Relaxed point defects in K4Ta2Se9 (P-1)

Each is one defect in a periodic cell, named by the atoms that it adds and removes. Nearby atoms may have rearranged, and its site needn't be the most stable one. Unless it was free, the lattice is the bulk crystal's, which may come from another functional.

One Ta vacancy (K24Se54Ta11, net moment 1 μB), relaxed in r2SCAN:
89
Lattice="-1.365 -13.1 -7.6095 -3.0014 -12.9061 -22.8295 14.897 13.193 0.0005" pbc="T T T"
Se -3.428 -23.409 -28.54
Se 7.707 -13.635 -28.379
Se 2.654 -18.155 -28.068
Se 4.398 -14.663 -27.468
Se -3.194 -21.485 -27.253
Se 9.131 -11.056 -26.542
Se -0.31 -15.859 -25.713
K 8.667 -6.754 -25.368
Se 9.789 -9.783 -24.641
K 2.59 -14.242 -24.394
K 6.658 -11.071 -24.373
K -1.553 -18.171 -23.837
Se 3.608 -10.794 -23.47
Se 11.386 -7.578 -23.1
Se 7.194 -5.316 -22.593
Se 0.001 -15.038 -22.272
K 5.171 -7.849 -21.911
Se 8.731 -2.785 -21.602
K 1.115 -11.459 -21.244
K 11.959 -1.943 -21.061
Ta 0.751 -17.103 -20.914
Ta 6.118 -3.97 -20.887
Se 3.702 -13.67 -20.748
Se -1.349 -18.199 -20.497
K 9.836 -6.153 -20.466
Se 3.968 -10.09 -19.971
Se 0.385 -14.693 -19.889
Se 7.236 -8.299 -19.307
Ta 6.14 -10.61 -19.133
Ta 8.496 -2.261 -18.96
Se 7.388 -4.57 -18.788
Se -0.754 -11.397 -18.258
Se 10.675 -2.751 -18.128
K 4.683 -6.837 -17.651
Se 1.036 -7.884 -17.539
Ta -1.077 -9.044 -17.204
Se 1.974 -14.364 -17.129
K 2.593 -11.063 -17.11
Se 7.364 -1.186 -17.14
K -1.384 -14.511 -16.804
Se 5.859 -10.099 -16.509
K 9.41 -4.998 -16.197
Se -0.343 -11.083 -15.888
Se 7.375 -7.533 -15.498
Se 3.193 -5.363 -14.997
Se 10.956 -1.953 -14.638
K 1.199 -7.937 -14.269
Se 4.731 -2.814 -13.981
K 11.96 1.716 -13.799
K 7.997 -1.908 -13.402
Ta 11.695 -4.038 -13.288
Se 8.65 1.395 -13.331
Se -0.288 -13.782 -13.105
Se 9.587 -5.112 -12.885
K 5.831 -6.157 -12.839
Se -0.043 -10.217 -12.402
Se 11.332 -1.625 -12.26
Se 3.201 -8.349 -11.711
Ta 2.138 -10.684 -11.538
Ta 4.477 -2.311 -11.347
Se 3.355 -4.616 -11.192
Se 10.229 1.797 -10.579
Se 6.653 -2.831 -10.514
K 0.723 -6.846 -10.033
Se 11.937 5.298 -9.973
Se 6.908 0.753 -9.735
Ta 9.836 4.208 -9.569
K -1.383 -11.068 -9.53
Se 12.917 -1.258 -9.502
K 9.54 -1.349 -9.2
Se 1.863 -10.166 -8.921
K 5.331 -5.015 -8.563
Se 10.581 2.156 -8.196
Se 3.36 -7.602 -7.893
Se -0.77 -5.491 -7.368
Se 6.988 -2.103 -7.015
K 12.151 5.025 -6.563
Se 0.789 -2.93 -6.339
K 8.021 1.328 -6.058
K 4.038 -1.919 -5.749
Se 4.673 1.357 -5.737
K 2.072 -6.166 -5.17
Se 10.388 3.149 -4.526
Ta 0.509 -2.438 -3.711
Se 14.303 8.428 -3.565
Se 6.223 1.767 -3.023
Se 7.888 5.31 -2.392
Se 2.911 0.681 -2.133
Ta 5.827 4.17 -1.992
